Relaxed structures from a DFT study of W on Hf's site in free-standing monolayer 1T-HfSe2

They can include metastable forms and reference structures, such as a clean host or a free molecule. Learned potentials proposed many of the starting structures, and made any amorphous part.

A slab (Hf35Se72W, charge +2), relaxed in r2SCAN+rVV10:
108
Lattice="22.5286 0 0 -11.2643 19.5103 0 0 0 19" pbc="T T F"
Se 20.775 1.038 7.948
Se 5.613 1.11 7.927
Se 9.366 1.098 7.948
Se 13.129 1.095 7.937
Se 16.878 1.1 7.881
Se 0.046 4.301 7.913
Se 3.753 4.291 7.942
Se 15.004 4.342 7.937
Se 18.739 4.353 7.873
Se -1.886 7.576 7.908
Se 1.879 7.57 7.922
Se 5.629 7.564 7.944
Se 16.876 7.592 7.932
Se -3.767 10.835 7.919
Se -0.006 10.836 7.907
Se 3.757 10.834 7.919
Se 7.514 10.833 7.938
Se 14.994 10.849 7.937
Se -5.649 14.09 7.919
Se -1.884 14.094 7.91
Se 1.876 14.094 7.908
Se 5.638 14.094 7.913
Se 9.407 14.093 7.914
Se 13.113 14.084 7.892
Se 7.536 17.329 7.882
Se -7.526 17.377 7.939
Se -3.762 17.359 7.928
Se -0.001 17.354 7.924
Se 3.759 17.351 7.91
Se 1.745 0.972 8.003
Se 7.502 4.334 7.971
Se 11.254 4.341 7.964
Se 9.381 7.585 7.965
Se 13.127 7.589 7.959
Se 11.258 10.839 7.954
Se 11.292 17.53 8.021
Hf 20.582 3.241 9.34
Hf 18.791 0.04 9.352
Hf 13.143 16.148 9.396
Hf 9.376 16.241 9.445
Hf 3.875 0.029 9.466
Hf 1.914 3.308 9.497
Hf 9.397 3.261 9.534
Hf 13.134 3.251 9.513
Hf 16.865 3.26 9.475
Hf -3.757 6.507 9.486
Hf -0.032 6.506 9.461
Hf 3.756 6.54 9.488
Hf 7.518 6.513 9.53
Hf 11.27 6.503 9.532
Hf 15.012 6.51 9.51
Hf 9.378 9.744 9.518
Hf 13.134 9.749 9.522
Hf 16.9 9.739 9.484
Hf -1.88 9.763 9.467
Hf 1.865 9.757 9.462
Hf 5.625 9.771 9.483
Hf -7.484 12.968 9.498
Hf -3.744 13.006 9.466
Hf 0.008 13.006 9.468
Hf 3.75 13.014 9.464
Hf 7.49 13.012 9.471
Hf 11.236 12.974 9.519
Hf -5.624 16.242 9.463
Hf -1.871 16.246 9.468
Hf 1.879 16.255 9.469
Hf 5.631 16.276 9.46
Hf -3.695 19.502 9.504
Hf 0.029 19.507 9.491
Hf 3.772 19.502 9.478
Hf 5.662 3.283 9.553
W -11.019 19.492 9.719
Se 9.487 18.49 10.929
Se -0.04 2.074 10.988
Se 18.811 2.15 10.985
Se 15.041 2.158 11.043
Se -1.883 5.373 10.994
Se 16.907 5.405 11.04
Se -3.755 8.674 11.035
Se -0.005 8.655 11.022
Se 3.733 8.663 11.044
Se -5.635 11.941 11.044
Se -1.879 11.921 11.026
Se 1.876 11.921 11.023
Se 5.628 11.933 11.036
Se -7.544 15.214 11.024
Se -3.764 15.177 11.029
Se 0.002 15.173 11.027
Se 3.769 15.183 11.02
Se 7.533 15.208 11.026
Se 11.28 15.21 11.022
Se 1.885 18.422 11.039
Se 5.687 18.451 10.995
Se 3.74 2.145 11.057
Se 7.506 2.15 11.075
Se 11.27 2.155 11.069
Se 1.845 5.383 11.054
Se 5.606 5.429 11.076
Se 9.378 5.42 11.087
Se 13.144 5.417 11.074
Se 7.49 8.685 11.068
Se 11.256 8.681 11.08
Se 15.026 8.676 11.061
Se 9.369 11.947 11.059
Se 13.141 11.94 11.056
Se -9.424 18.448 11.127
Se -5.671 18.418 11.056
Se -1.891 18.413 11.054

A slab (Hf35Se72W, net moment 2 μB), relaxed in r2SCAN+rVV10:
108
Lattice="22.5286 0 0 -11.2643 19.5103 0 0 0 19" pbc="T T F"
Se 5.602 1.082 7.949
Se 9.379 1.086 7.95
Se 13.15 1.086 7.949
Se 16.925 1.085 7.946
Se -3.753 10.836 7.945
Se -0.001 10.831 7.947
Se 3.753 10.836 7.944
Se 7.51 10.843 7.944
Se 11.265 10.845 7.941
Se 15.02 10.842 7.945
Se -5.636 14.098 7.935
Se -1.881 14.09 7.94
Se 1.88 14.09 7.939
Se 5.636 14.097 7.935
Se 9.392 14.108 7.926
Se 13.139 14.109 7.928
Se -3.762 17.349 7.942
Se 0 17.348 7.942
Se 3.762 17.349 7.942
Se -7.516 17.369 7.928
Se 7.513 17.365 7.923
Se 11.265 17.417 7.912
Se 1.797 1.042 7.964
Se 20.731 1.044 7.964
Se 0.003 4.299 7.967
Se 3.73 4.313 7.967
Se 7.502 4.33 7.954
Se 11.265 4.334 7.957
Se 15.028 4.33 7.957
Se 18.798 4.315 7.969
Se -1.87 7.571 7.956
Se 1.87 7.571 7.955
Se 5.625 7.58 7.954
Se 9.386 7.586 7.951
Se 13.144 7.586 7.952
Se 16.904 7.58 7.956
W -0.001 0.003 9.501
Hf 3.744 0.002 9.508
Hf 7.505 0.001 9.501
Hf 11.264 0 9.502
Hf 15.024 0 9.5
Hf -1.845 3.195 9.538
Hf 1.849 3.195 9.543
Hf 5.62 3.258 9.508
Hf 9.384 3.255 9.513
Hf 13.147 3.255 9.513
Hf 16.913 3.255 9.512
Hf -3.74 6.484 9.514
Hf -0.001 6.48 9.522
Hf 3.741 6.484 9.511
Hf 7.504 6.509 9.505
Hf 11.264 6.508 9.51
Hf 15.026 6.508 9.507
Hf -1.878 9.745 9.506
Hf 1.878 9.745 9.505
Hf -5.632 9.755 9.503
Hf 5.632 9.755 9.5
Hf 9.386 9.766 9.498
Hf 13.143 9.765 9.499
Hf -7.523 13.027 9.492
Hf -3.76 13.003 9.499
Hf 0 13.003 9.494
Hf 3.76 13.002 9.497
Hf 7.523 13.026 9.491
Hf 11.266 13.03 9.481
Hf -9.419 16.316 9.461
Hf -5.649 16.254 9.493
Hf -1.883 16.256 9.491
Hf 1.881 16.256 9.491
Hf 5.645 16.253 9.493
Hf 9.417 16.313 9.454
Hf 7.52 19.507 9.497
Se -5.64 11.932 11.05
Se 5.64 11.931 11.048
Se 9.394 11.941 11.047
Se 13.134 11.941 11.048
Se -7.535 15.197 11.034
Se -3.764 15.182 11.048
Se 0 15.177 11.047
Se 3.763 15.181 11.047
Se 7.536 15.198 11.033
Se 11.261 15.214 11.033
Se -9.467 18.466 11.037
Se 9.468 18.468 11.036
Se -0.001 2.094 11.088
Se 3.75 2.148 11.078
Se 18.781 2.142 11.075
Se 7.502 2.163 11.06
Se 11.264 2.163 11.062
Se 15.027 2.161 11.061
Se -1.873 5.401 11.074
Se 1.873 5.402 11.076
Se 5.629 5.413 11.067
Se 9.384 5.421 11.064
Se 13.145 5.421 11.065
Se 16.901 5.413 11.069
Se -3.754 8.668 11.06
Se 0.001 8.666 11.063
Se 3.755 8.668 11.058
Se 7.511 8.676 11.058
Se 11.264 8.68 11.057
Se 15.017 8.676 11.061
Se -1.879 11.925 11.053
Se 1.879 11.925 11.052
Se -5.66 18.427 11.057
Se -1.886 18.425 11.054
Se 1.886 18.425 11.053
Se 5.663 18.428 11.053

A slab (Hf35Se72W, charge +1, net moment 1 μB), relaxed in r2SCAN+rVV10:
108
Lattice="22.5286 0 0 -11.2643 19.5103 0 0 0 19" pbc="T T F"
Se 5.602 1.087 7.943
Se 9.376 1.09 7.948
Se 13.148 1.089 7.947
Se 16.923 1.084 7.941
Se 0.004 4.307 7.937
Se 18.789 4.314 7.943
Se -1.878 7.574 7.936
Se 1.879 7.573 7.94
Se 16.896 7.579 7.948
Se -3.761 10.834 7.933
Se 0 10.833 7.928
Se 3.761 10.835 7.937
Se 15.01 10.845 7.948
Se -5.645 14.095 7.932
Se -1.882 14.093 7.925
Se 1.882 14.093 7.926
Se 5.645 14.096 7.936
Se 9.401 14.117 7.949
Se 13.126 14.114 7.942
Se -7.535 17.357 7.931
Se -3.765 17.352 7.932
Se 0 17.351 7.932
Se 3.766 17.351 7.933
Se 7.538 17.353 7.935
Se 1.784 1.035 7.973
Se 20.746 1.03 7.973
Se 3.739 4.312 7.952
Se 7.5 4.332 7.962
Se 11.263 4.337 7.961
Se 15.027 4.331 7.956
Se 5.631 7.578 7.953
Se 9.385 7.588 7.963
Se 13.14 7.587 7.96
Se 7.516 10.844 7.952
Se 11.263 10.849 7.96
Se 11.261 17.448 7.972
Hf 3.763 0.002 9.492
Hf 7.516 0 9.499
Hf 11.268 0.001 9.498
Hf 15.022 0.001 9.498
Hf 18.78 0.002 9.49
Hf -1.874 3.244 9.494
Hf 1.874 3.253 9.509
Hf 5.631 3.255 9.52
Hf 9.387 3.253 9.517
Hf 13.142 3.252 9.514
Hf 16.898 3.252 9.51
Hf -3.753 6.5 9.5
Hf -0.003 6.503 9.489
Hf 3.754 6.505 9.503
Hf 7.511 6.504 9.519
Hf 11.266 6.503 9.522
Hf 15.019 6.503 9.513
Hf -5.631 9.752 9.499
Hf -1.878 9.755 9.486
Hf 1.876 9.755 9.486
Hf 5.631 9.755 9.504
Hf 9.387 9.754 9.519
Hf 13.141 9.755 9.515
Hf -7.507 13.002 9.499
Hf -3.754 13.006 9.482
Hf 0 13.006 9.478
Hf 3.754 13.007 9.485
Hf 7.507 13.005 9.501
Hf 11.262 13.006 9.517
Hf -5.63 16.257 9.48
Hf -1.876 16.257 9.48
Hf 1.876 16.258 9.482
Hf 5.63 16.261 9.484
Hf 9.384 16.258 9.509
Hf 13.144 16.251 9.491
W -11.243 19.496 9.502
Se -0.003 2.061 11.026
Se -0.001 8.662 11.044
Se -5.633 11.934 11.049
Se -1.878 11.924 11.039
Se 1.876 11.925 11.04
Se -7.525 15.201 11.05
Se -3.764 15.18 11.038
Se -0.001 15.175 11.037
Se 3.762 15.181 11.04
Se -1.888 18.422 11.049
Se 1.885 18.423 11.048
Se 5.661 18.429 11.049
Se -9.477 18.478 11.026
Se 9.477 18.484 11.024
Se 3.731 2.148 11.065
Se 7.499 2.158 11.065
Se 11.265 2.16 11.065
Se 15.031 2.16 11.061
Se 18.799 2.153 11.059
Se -1.866 5.394 11.053
Se 1.862 5.395 11.06
Se 5.619 5.415 11.069
Se 9.383 5.417 11.075
Se 13.146 5.417 11.072
Se 16.908 5.413 11.062
Se -3.749 8.667 11.051
Se 3.746 8.667 11.055
Se 7.503 8.676 11.069
Se 11.265 8.676 11.074
Se 15.025 8.674 11.065
Se 5.632 11.935 11.053
Se 9.385 11.938 11.067
Se 13.145 11.936 11.064
Se 7.523 15.201 11.057
Se 11.27 15.204 11.064
Se -5.664 18.426 11.05

A slab (Hf35Se72W, charge +1, net moment 3 μB), relaxed in r2SCAN+rVV10:
108
Lattice="22.5286 0 0 -11.2643 19.5103 0 0 0 19" pbc="T T F"
Se 20.714 1.047 7.91
Se 13.143 1.083 7.942
Se 16.912 1.079 7.925
Se 0.017 4.32 7.924
Se 3.738 4.312 7.945
Se 11.262 4.336 7.947
Se 15.025 4.333 7.938
Se 18.787 4.324 7.925
Se -1.874 7.582 7.934
Se 1.878 7.579 7.941
Se 5.628 7.582 7.947
Se 13.141 7.59 7.947
Se 16.899 7.586 7.942
Se -3.757 10.843 7.942
Se -0.002 10.838 7.939
Se 3.758 10.838 7.942
Se 7.515 10.847 7.947
Se -1.884 14.095 7.945
Se 1.877 14.094 7.939
Se 5.64 14.095 7.942
Se 9.401 14.118 7.945
Se -0.004 17.343 7.943
Se 3.761 17.343 7.934
Se 7.532 17.334 7.925
Se 1.8 1.037 7.964
Se 5.598 1.072 7.966
Se 9.375 1.081 7.951
Se 7.499 4.332 7.951
Se 9.385 7.59 7.952
Se 15.016 10.85 7.952
Se 11.263 10.85 7.953
Se -5.643 14.106 7.953
Se 13.135 14.125 7.967
Se -3.773 17.345 7.953
Se -7.544 17.362 7.965
Se 11.268 17.43 7.96
Hf 3.693 0 9.542
Hf 7.487 0 9.511
Hf 11.265 0.001 9.501
Hf 15.043 0.003 9.492
Hf 18.838 0.002 9.456
Hf -1.846 3.198 9.459
Hf 1.866 3.237 9.504
Hf 5.624 3.237 9.507
Hf 9.385 3.246 9.503
Hf 13.148 3.246 9.497
Hf 16.915 3.242 9.48
Hf -3.745 6.483 9.49
Hf -0.01 6.492 9.493
Hf 3.751 6.496 9.5
Hf 7.509 6.498 9.508
Hf 11.268 6.502 9.506
Hf 15.028 6.5 9.497
Hf -5.632 9.756 9.501
Hf -1.883 9.752 9.498
Hf 1.874 9.752 9.494
Hf 5.631 9.754 9.502
Hf 9.392 9.758 9.51
Hf 13.147 9.759 9.504
Hf -7.52 13.029 9.511
Hf -3.764 13.01 9.505
Hf -0.003 13.009 9.496
Hf 3.755 13.013 9.493
Hf 7.512 13.009 9.501
Hf 11.275 13.019 9.509
Hf -9.418 16.314 9.545
Hf -5.65 16.27 9.52
Hf -1.885 16.265 9.504
Hf 1.876 16.265 9.499
Hf 5.635 16.275 9.493
Hf 9.389 16.267 9.503
W 11.262 19.5 9.495
Se -0.004 2.077 11.035
Se 18.808 2.148 11.035
Se 15.038 2.167 11.048
Se -1.872 5.386 11.034
Se 16.908 5.404 11.048
Se -3.752 8.66 11.05
Se 0.001 8.66 11.05
Se 1.88 11.922 11.05
Se 5.665 18.439 11.034
Se 9.463 18.478 11.038
Se 3.733 2.175 11.076
Se 7.503 2.169 11.067
Se 11.269 2.168 11.059
Se 1.864 5.395 11.056
Se 5.624 5.416 11.06
Se 9.387 5.417 11.063
Se 13.149 5.416 11.056
Se 3.751 8.664 11.055
Se 7.507 8.673 11.061
Se 11.267 8.673 11.063
Se 15.022 8.668 11.059
Se -5.634 11.924 11.06
Se -1.877 11.921 11.054
Se 5.637 11.932 11.056
Se 9.386 11.932 11.061
Se 13.139 11.928 11.068
Se -7.522 15.187 11.076
Se -3.76 15.178 11.063
Se 0.002 15.176 11.055
Se 3.765 15.18 11.05
Se 7.526 15.202 11.057
Se 11.246 15.191 11.077
Se -5.65 18.432 11.075
Se -1.88 18.429 11.059
Se 1.888 18.43 11.05
Se -9.451 18.462 11.09

A slab (Hf35Se72W, charge +1, net moment 1 μB), relaxed in HSE06:
108
Lattice="22.623 0 0 -11.3115 19.5921 0 0 0 19" pbc="T T F"
Se 5.623 1.092 7.947
Se 9.413 1.094 7.944
Se 13.203 1.092 7.938
Se 16.996 1.087 7.933
Se 0.01 4.323 7.946
Se 18.872 4.331 7.94
Se 15.09 4.35 7.946
Se -1.883 7.605 7.937
Se 1.887 7.605 7.945
Se 16.97 7.612 7.942
Se -3.775 10.881 7.933
Se 0.001 10.879 7.931
Se 3.775 10.879 7.939
Se 15.073 10.893 7.944
Se -5.669 14.155 7.932
Se -1.889 14.152 7.926
Se 1.889 14.151 7.926
Se 5.668 14.154 7.936
Se 13.179 14.179 7.945
Se -7.57 17.432 7.937
Se -3.782 17.426 7.932
Se -0.001 17.422 7.929
Se 3.782 17.422 7.928
Se 7.574 17.423 7.937
Se 1.786 1.039 7.982
Se 20.843 1.031 7.975
Se 3.75 4.327 7.962
Se 7.527 4.35 7.961
Se 11.308 4.355 7.952
Se 5.652 7.61 7.955
Se 9.422 7.62 7.958
Se 13.195 7.621 7.952
Se 7.547 10.891 7.95
Se 11.309 10.897 7.957
Se 9.44 14.181 7.953
Se 11.307 17.527 7.978
Hf 3.783 0.002 9.501
Hf 7.548 0.002 9.501
Hf 11.316 0.002 9.493
Hf 15.086 0.002 9.491
Hf 18.86 0.003 9.487
Hf -1.881 3.256 9.498
Hf 1.88 3.269 9.529
Hf 5.654 3.27 9.524
Hf 9.426 3.268 9.513
Hf 13.197 3.267 9.504
Hf 16.968 3.266 9.501
Hf -3.769 6.526 9.497
Hf -0.004 6.531 9.494
Hf 3.77 6.532 9.509
Hf 7.542 6.531 9.518
Hf 11.313 6.53 9.514
Hf 15.082 6.53 9.505
Hf -5.654 9.792 9.496
Hf -1.886 9.796 9.488
Hf 1.884 9.796 9.493
Hf 5.654 9.796 9.505
Hf 9.427 9.794 9.515
Hf 13.195 9.795 9.511
Hf -7.538 13.055 9.499
Hf -3.769 13.061 9.483
Hf 0.001 13.061 9.481
Hf 3.769 13.063 9.487
Hf 7.538 13.059 9.501
Hf 11.308 13.06 9.519
Hf -9.42 16.314 9.502
Hf -5.652 16.326 9.48
Hf -1.884 16.326 9.482
Hf 1.884 16.327 9.481
Hf 5.652 16.331 9.482
Hf 9.417 16.324 9.522
W -11.282 19.565 9.491
Se -0.007 2.054 11.026
Se -0.002 8.7 11.049
Se -5.658 11.983 11.05
Se -1.887 11.975 11.042
Se 1.884 11.976 11.045
Se -3.78 15.245 11.04
Se 0 15.241 11.039
Se 3.778 15.247 11.041
Se -1.893 18.501 11.049
Se 1.893 18.502 11.044
Se 5.684 18.508 11.046
Se -9.527 18.561 11.028
Se 9.525 18.57 11.021
Se 3.75 2.155 11.074
Se 7.534 2.168 11.067
Se 11.314 2.171 11.059
Se 15.093 2.17 11.053
Se 18.874 2.161 11.055
Se -1.876 5.416 11.055
Se 1.869 5.422 11.072
Se 5.645 5.438 11.074
Se 9.425 5.44 11.072
Se 13.202 5.439 11.064
Se 16.977 5.434 11.057
Se -3.767 8.702 11.05
Se 3.763 8.705 11.06
Se 7.536 8.712 11.069
Se 11.312 8.711 11.07
Se 15.088 8.709 11.06
Se 5.656 11.985 11.055
Se 9.423 11.986 11.067
Se 13.2 11.985 11.063
Se -7.554 15.265 11.055
Se 7.549 15.264 11.062
Se 11.317 15.267 11.069
Se -5.686 18.502 11.055

A slab (Hf35Se72W, net moment 2 μB), relaxed in HSE06:
108
Lattice="22.623 0 0 -11.3115 19.5921 0 0 0 19" pbc="T T F"
Se 5.625 1.089 7.943
Se 9.418 1.089 7.944
Se 13.206 1.088 7.946
Se 16.997 1.087 7.947
Se 11.312 4.349 7.949
Se 15.092 4.346 7.949
Se 9.423 7.616 7.944
Se 13.198 7.615 7.94
Se 16.977 7.61 7.948
Se -3.766 10.88 7.939
Se 0.001 10.876 7.949
Se 3.768 10.881 7.948
Se 7.538 10.888 7.942
Se 11.31 10.889 7.93
Se 15.084 10.886 7.933
Se -1.886 14.148 7.936
Se 1.888 14.148 7.942
Se -5.657 14.155 7.926
Se 5.657 14.155 7.937
Se 9.427 14.166 7.922
Se 13.192 14.166 7.917
Se -7.546 17.44 7.919
Se -3.776 17.422 7.936
Se 0.002 17.419 7.94
Se 3.778 17.42 7.944
Se 7.544 17.438 7.926
Se 11.311 17.493 7.91
Se 1.799 1.049 7.968
Se 20.821 1.048 7.971
Se 0.001 4.318 7.972
Se 3.743 4.333 7.971
Se 7.532 4.348 7.951
Se 18.88 4.331 7.969
Se -1.876 7.603 7.956
Se 1.878 7.604 7.959
Se 5.646 7.612 7.954
Hf 13.163 16.381 9.45
W 0.003 0 9.498
Hf 3.761 -0.001 9.498
Hf 7.537 0 9.497
Hf 11.312 0 9.499
Hf 15.088 0 9.502
Hf 18.863 -0.001 9.503
Hf -1.852 3.21 9.548
Hf 1.851 3.212 9.548
Hf 5.64 3.27 9.508
Hf 9.422 3.268 9.507
Hf 13.202 3.268 9.507
Hf 16.983 3.27 9.508
Hf -3.757 6.511 9.511
Hf -0.001 6.51 9.527
Hf 3.757 6.512 9.515
Hf 7.536 6.534 9.503
Hf 11.312 6.534 9.5
Hf 15.088 6.534 9.497
Hf -5.656 9.795 9.494
Hf -1.886 9.787 9.507
Hf 1.886 9.787 9.511
Hf 5.656 9.796 9.504
Hf 9.426 9.805 9.491
Hf 13.198 9.805 9.486
Hf -3.776 13.057 9.493
Hf 0 13.058 9.497
Hf 3.775 13.057 9.503
Hf 7.554 13.08 9.491
Hf 11.311 13.082 9.472
Hf 15.068 13.08 9.48
Hf -5.671 16.321 9.484
Hf -1.89 16.324 9.488
Hf 1.889 16.324 9.494
Hf 5.67 16.321 9.497
Hf 9.458 16.381 9.455
Se 11.313 8.715 11.049
Se -5.666 11.981 11.041
Se 9.436 11.988 11.043
Se 13.19 11.988 11.038
Se -3.781 15.244 11.043
Se -0.002 15.242 11.049
Se -7.567 15.259 11.024
Se 7.569 15.26 11.034
Se 11.313 15.273 11.027
Se -9.51 18.543 11.028
Se 9.511 18.545 11.031
Se 0 2.098 11.09
Se 3.767 2.152 11.075
Se 7.534 2.17 11.058
Se 11.312 2.173 11.058
Se 15.089 2.172 11.059
Se 18.857 2.153 11.078
Se -1.883 5.427 11.079
Se 1.882 5.426 11.081
Se 5.654 5.435 11.069
Se 9.425 5.443 11.06
Se 13.199 5.444 11.058
Se 16.969 5.437 11.065
Se -3.774 8.706 11.057
Se -0.001 8.703 11.068
Se 3.772 8.705 11.064
Se 7.545 8.711 11.058
Se 15.079 8.712 11.051
Se -1.889 11.976 11.053
Se 1.886 11.976 11.058
Se 5.665 11.981 11.052
Se 3.779 15.245 11.053
Se -5.686 18.502 11.051
Se -1.895 18.502 11.051
Se 1.893 18.503 11.055
Se 5.685 18.504 11.058

A slab (Hf35Se72W, charge -1, net moment 3 μB), relaxed in r2SCAN+rVV10:
108
Lattice="22.5286 0 0 -11.2643 19.5103 0 0 0 19" pbc="T T F"
Se 1.822 1.051 7.917
Se 5.607 1.071 7.946
Se 9.381 1.077 7.949
Se 16.92 1.071 7.947
Se 20.705 1.052 7.916
Se 0 4.315 7.937
Se 3.732 4.321 7.945
Se 7.502 4.332 7.94
Se 11.265 4.333 7.944
Se 15.027 4.332 7.941
Se 18.796 4.321 7.946
Se 9.385 7.59 7.946
Se 13.144 7.59 7.946
Se 11.264 10.85 7.946
Se -7.528 17.351 7.944
Se 7.528 17.351 7.943
Se 11.265 17.402 7.92
Se 13.148 1.077 7.95
Se -1.869 7.581 7.954
Se 1.868 7.581 7.954
Se 5.623 7.587 7.95
Se 16.904 7.587 7.951
Se -3.751 10.842 7.959
Se 0 10.838 7.964
Se 3.751 10.842 7.959
Se 7.507 10.849 7.954
Se 15.021 10.849 7.954
Se -5.635 14.101 7.959
Se -1.879 14.091 7.965
Se 1.879 14.091 7.965
Se 5.634 14.102 7.959
Se 9.389 14.117 7.953
Se 13.139 14.118 7.954
Se -3.766 17.337 7.955
Se 0 17.337 7.957
Se 3.766 17.338 7.957
Hf 3.657 0 9.5
Hf 7.473 0.001 9.502
Hf 11.264 0 9.505
Hf 15.057 0.001 9.505
Hf 18.87 0.001 9.5
Hf -1.829 3.167 9.498
Hf 1.828 3.169 9.497
Hf 5.602 3.235 9.48
Hf 9.377 3.245 9.493
Hf 13.151 3.244 9.495
Hf 16.924 3.237 9.481
Hf -3.736 6.471 9.502
Hf 0.001 6.471 9.519
Hf 3.737 6.472 9.502
Hf 7.498 6.499 9.494
Hf 11.265 6.504 9.496
Hf 15.03 6.5 9.496
Hf -1.88 9.743 9.517
Hf 1.879 9.743 9.517
Hf -5.632 9.755 9.507
Hf 5.633 9.755 9.507
Hf 9.385 9.766 9.498
Hf 13.144 9.768 9.499
Hf -7.528 13.04 9.509
Hf -3.767 13.012 9.52
Hf -0.001 13.007 9.521
Hf 3.766 13.011 9.52
Hf 7.529 13.039 9.508
Hf 11.263 13.039 9.49
Hf -5.662 16.276 9.523
Hf -1.888 16.266 9.517
Hf 1.885 16.266 9.517
Hf 5.658 16.274 9.524
Hf 9.433 16.344 9.505
Hf 13.092 16.341 9.506
W -11.265 19.508 9.499
Se 9.384 5.417 11.049
Se 13.144 5.418 11.05
Se 0 2.106 11.078
Se 3.735 2.157 11.058
Se 7.496 2.172 11.051
Se 11.264 2.173 11.054
Se 15.033 2.173 11.053
Se 18.794 2.157 11.059
Se -1.875 5.39 11.053
Se 1.875 5.39 11.054
Se 5.628 5.406 11.051
Se 16.9 5.406 11.052
Se -3.757 8.66 11.06
Se 0 8.658 11.068
Se 3.757 8.659 11.06
Se 7.513 8.668 11.056
Se 11.264 8.673 11.052
Se 15.016 8.668 11.057
Se -5.642 11.925 11.063
Se -1.881 11.92 11.07
Se 1.88 11.92 11.07
Se 5.642 11.925 11.063
Se 9.396 11.932 11.058
Se 13.132 11.931 11.058
Se -7.532 15.192 11.061
Se -3.764 15.181 11.07
Se 0 15.179 11.069
Se 3.765 15.181 11.07
Se 7.533 15.192 11.06
Se 11.264 15.198 11.066
Se -5.659 18.44 11.056
Se -1.885 18.435 11.059
Se 1.884 18.435 11.06
Se 5.659 18.44 11.057
Se -9.441 18.46 11.084
Se 9.44 18.459 11.083

A slab (Hf35Se72W, charge -1, net moment 3 μB), relaxed in HSE06:
108
Lattice="22.623 0 0 -11.3115 19.5921 0 0 0 19" pbc="T T F"
Se 1.832 1.059 7.922
Se 5.631 1.079 7.947
Se 9.419 1.084 7.945
Se 13.203 1.084 7.945
Se 16.992 1.079 7.946
Se 20.791 1.06 7.921
Se 0 4.331 7.944
Se 3.748 4.338 7.949
Se 7.533 4.349 7.94
Se 15.09 4.349 7.94
Se 18.875 4.338 7.949
Se 11.311 4.351 7.942
Se -1.876 7.608 7.95
Se 1.876 7.608 7.95
Se 5.647 7.615 7.946
Se 9.424 7.619 7.941
Se 13.199 7.619 7.941
Se 16.976 7.615 7.946
Se -3.768 10.885 7.943
Se 0 10.879 7.947
Se 3.768 10.884 7.943
Se 7.539 10.892 7.942
Se 11.312 10.892 7.934
Se 15.084 10.892 7.942
Se -5.66 14.163 7.943
Se -1.888 14.152 7.944
Se 1.888 14.152 7.944
Se 5.66 14.163 7.942
Se 9.429 14.177 7.94
Se 13.194 14.178 7.941
Se -7.56 17.429 7.937
Se -3.784 17.414 7.944
Se 0 17.414 7.942
Se 3.783 17.414 7.944
Se 7.56 17.428 7.936
Se 11.311 17.478 7.916
W 0 -0.002 9.501
Hf 3.669 0 9.501
Hf 7.503 0.001 9.498
Hf 11.312 0 9.497
Hf 15.121 0.001 9.498
Hf 18.953 0.001 9.5
Hf -1.835 3.177 9.505
Hf 1.834 3.178 9.505
Hf 5.627 3.249 9.485
Hf 9.417 3.258 9.493
Hf 13.205 3.258 9.493
Hf 16.995 3.251 9.484
Hf -3.751 6.497 9.502
Hf 0 6.499 9.521
Hf 3.751 6.498 9.502
Hf 7.53 6.527 9.493
Hf 11.312 6.531 9.495
Hf 15.093 6.528 9.493
Hf -5.656 9.796 9.497
Hf -1.888 9.785 9.505
Hf 1.887 9.785 9.505
Hf 5.656 9.796 9.497
Hf 9.424 9.807 9.489
Hf 13.199 9.809 9.489
Hf -7.561 13.096 9.494
Hf -3.782 13.066 9.501
Hf 0 13.062 9.497
Hf 3.782 13.065 9.5
Hf 7.561 13.095 9.494
Hf 11.311 13.094 9.476
Hf -5.685 16.344 9.513
Hf -1.895 16.335 9.501
Hf 1.893 16.335 9.501
Hf 5.682 16.343 9.512
Hf -9.479 16.415 9.497
Hf 9.475 16.416 9.497
Se 9.424 5.441 11.049
Se 13.199 5.441 11.049
Se 11.311 8.713 11.046
Se -5.664 11.977 11.048
Se 5.664 11.977 11.048
Se 9.435 11.984 11.046
Se 13.188 11.983 11.046
Se -7.562 15.253 11.049
Se 7.563 15.253 11.048
Se -1.891 18.508 11.05
Se 1.891 18.508 11.05
Se 0 2.114 11.084
Se 3.753 2.165 11.064
Se 7.529 2.179 11.052
Se 11.312 2.179 11.052
Se 15.094 2.179 11.051
Se 18.87 2.165 11.063
Se -1.883 5.417 11.057
Se 1.883 5.417 11.058
Se 5.653 5.431 11.053
Se 16.97 5.431 11.053
Se -3.773 8.702 11.052
Se 0 8.702 11.06
Se 3.773 8.702 11.052
Se 7.544 8.708 11.05
Se 15.079 8.708 11.05
Se -1.887 11.974 11.052
Se 1.887 11.974 11.052
Se -3.777 15.242 11.055
Se 0 15.24 11.051
Se 3.778 15.242 11.054
Se 11.312 15.259 11.056
Se -9.479 18.532 11.081
Se -5.679 18.513 11.052
Se 5.679 18.513 11.052
Se 9.478 18.532 11.081
